Relaxed structures from a DFT study of one impact of a neutral 5 eV F atom on bare monoclinic HfO2(-111); incident along the normal, on a line that passes 0.80 Å from O 1.2 Å below the top and 1.59 Å from Hf 1.2 Å below the top

They can include metastable forms, forms that only their symmetry keeps from distorting, and reference structures, such as a clean host or a free molecule. Many lattices were held, and may come from another functional. Learned potentials proposed many of the starting structures, and made any amorphous part.

A slab after an impact (1 F, 48 Hf and 96 O atoms, net moment 1 μB), relaxed in r2SCAN with the first 27 atoms held:
145
Lattice="11.8704 0 0 -4.9449 11.0328 0 0 0 26" pbc="T T F"
O 7.925 3.174 2
O 2.319 6.852 2
O -3.286 10.529 2
O 10.59 0.416 2.448
O 4.985 4.093 2.448
O -0.62 7.771 2.448
O 4.385 0.5 2.553
O -1.22 4.177 2.553
O 5.045 7.855 2.553
O 8.164 0.628 2.949
Hf 9.442 2.306 2.904
O 2.559 4.306 2.949
Hf 3.837 5.984 2.904
O -3.046 7.983 2.949
Hf -1.768 9.662 2.904
O 1.771 1.988 3.136
O 8.036 5.665 3.136
O 2.431 9.343 3.136
Hf 3.791 2.556 3.16
Hf -1.815 6.234 3.16
Hf 4.451 9.911 3.16
Hf 6.25 0.095 3.445
Hf 0.579 0.316 3.425
Hf 0.645 3.773 3.445
Hf 6.844 3.994 3.425
Hf 6.911 7.45 3.445
Hf 1.239 7.671 3.425
O 5.83 2.099 3.946
O 0.227 5.775 3.945
O 6.492 9.454 3.945
O -0.573 2.204 4.16
O 5.693 5.881 4.151
O 0.085 9.559 4.153
O 8.521 3.056 4.502
O 2.913 6.735 4.498
O -2.691 10.416 4.5
O 3.73 2.907 5.128
O -1.871 6.583 5.129
O 4.394 10.267 5.125
O 6.641 0.16 5.504
O 1.041 3.842 5.507
O 7.308 7.517 5.506
O 0.24 0.276 5.746
O 6.506 3.954 5.74
O 0.899 7.627 5.739
Hf 5.485 2.029 6.059
Hf -0.116 5.7 6.058
Hf 6.148 9.383 6.055
O 4.218 0.417 6.224
O -1.386 4.092 6.219
O 4.878 7.774 6.204
Hf -0.273 2.256 6.302
Hf 5.995 5.927 6.284
Hf 0.384 9.603 6.279
Hf 8.537 3.496 6.496
Hf 2.934 7.176 6.487
Hf -2.676 10.853 6.492
O 9.664 1.675 6.613
O 4.057 5.355 6.591
O -1.55 9.031 6.596
Hf 8.391 0.098 6.76
Hf 2.79 3.777 6.767
Hf -2.815 7.45 6.767
O 1.79 1.826 7.08
O 8.065 5.499 7.075
O 2.449 9.181 7.07
O 7.233 1.923 7.278
O 1.635 5.606 7.285
O -3.975 9.283 7.284
O 4.471 2.845 7.631
O -1.132 6.515 7.633
O 5.126 10.191 7.625
O -0.232 2.7 8.345
O 6.042 6.374 8.308
O 0.428 10.026 8.321
O 8.876 3.577 8.687
O 3.269 7.273 8.676
O -2.334 10.941 8.691
O 8.06 0.027 8.899
O 2.457 3.699 8.908
O -3.151 7.383 8.899
Hf 1.443 1.756 9.2
Hf 7.737 5.419 9.203
Hf 2.108 9.091 9.188
O 0.181 0.172 9.338
O 6.452 3.846 9.353
O 0.842 7.515 9.371
Hf 7.581 2.028 9.475
Hf 1.984 5.707 9.477
Hf -3.641 9.382 9.468
Hf 5.17 10.642 9.647
O 5.627 1.429 9.739
Hf 4.519 3.274 9.671
Hf -1.101 6.894 9.669
O 6.29 8.803 9.745
O 0.05 5.099 9.757
Hf -1.26 3.522 9.944
Hf 5.031 7.177 9.873
Hf -0.573 10.863 9.878
O 9.616 1.587 10.23
O 4.026 5.252 10.209
O -1.585 8.9 10.227
O 3.204 1.675 10.45
O -2.396 5.354 10.414
O 3.866 9.043 10.431
O 6.761 6.317 10.792
O 1.179 9.976 10.818
O 0.509 2.586 10.857
O 7.575 2.434 11.465
O 2.043 6.183 11.459
O -3.587 9.868 11.454
O 4.841 3.313 11.79
O -0.821 6.972 11.838
O 5.492 10.682 11.765
O 4.702 7.11 12.006
O -0.921 10.754 11.99
O 10.281 3.451 12.067
Hf -1.842 8.819 12.39
Hf 9.264 1.567 12.533
Hf 3.625 1.718 12.509
Hf 3.693 5.192 12.529
Hf 4.256 9.109 12.485
Hf -1.986 5.438 12.742
Hf 0.495 2.963 12.806
O 2.511 3.488 12.798
O 7.893 4.908 12.821
Hf 6.715 6.64 12.755
O -3.203 7.35 12.779
Hf 1.138 10.321 12.781
O 3.153 10.903 12.809
O 2.371 8.578 13.026
Hf -4.633 10.593 12.989
Hf 6.664 3.25 13.05
Hf 1.099 6.86 13.072
O 1.763 1.107 13.168
O 0.094 4.945 13.234
O 5.469 1.329 13.403
O 6.137 8.771 13.41
O 11.147 1.391 13.476
O 5.52 5.107 13.542
O -0.064 8.774 13.462
O 8.191 2.394 13.96
O 2.635 6.016 13.964
O -3.018 9.671 14.011
F -1.993 5.771 14.643
